Computed properties of SrRh6Sn3P (P-6m2)

This crystal was built from SrRh6Sn3As (P-6m2; itself a constructed crystal) by replacing As by P.

The geometry is from r2SCAN (VASP, 450 eV cutoff) under symmetry constraints. Values from PBEsol (VASP) and the machine-learned potential PET-OMAD-S follow a separate relaxation.

Computing times, on virtual CPUs of a shared Intel Xeon server
Method | k-points | One run
r2SCAN (VASP) | 5×5×8 | not given
r2SCAN (GPAW) | 5×5×8 | 14 min on 8 CPUs
PBEsol (VASP) | 5×5×8 | not given
r2SCAN-L (VASP) | 5×5×8 | not given
PET-OMAD-S | n/a | under 1 s on 1 CPU
One run is the wall time to compute the 11-atom cell from scratch, at fixed geometry with those k-points, plus any analysis of its bands, orbitals and charges, which differs between methods.

The formation energy's elemental references include orthorhombic P. The density of states is a broadened average over interpolated bands, and can be 20% or more from the value at the Fermi level itself.

Formation energy (eV/atom): r2SCAN gives −0.619, PBEsol gives −0.618, PET-OMAD-S gives −0.618
Volume per atom (Å³): r2SCAN gives 17.42, PBEsol gives 17.05, PET-OMAD-S gives 17.02
Bulk modulus (GPa): PET-OMAD-S gives 153
Density of states within 0.4 eV of E_F (states/eV per atom): r2SCAN gives 0.43, PBEsol gives 0.44

It has no band gap in r2SCAN, and the states at the Fermi level are mainly Rh d.

At 0 K, PET-OMAD-S finds no imaginary vibration in a supercell of 22 atoms.

The crystal is hexagonal (P-6m2). Its primitive cell in POSCAR format:
SrRh6Sn3P
1.0
3.7363 6.4715 0
3.7363 -6.4715 0
0 0 -3.962
P Sr Rh Sn
1 1 6 3
Direct
0.3333 0.6667 0
0 0 0
0.5161 0.4839 0
0.9677 0.4839 0
0.5161 0.0323 0
0.212 0.788 0.5
0.576 0.788 0.5
0.212 0.424 0.5
0.8044 0.1956 0.5
0.3912 0.1956 0.5
0.8044 0.6088 0.5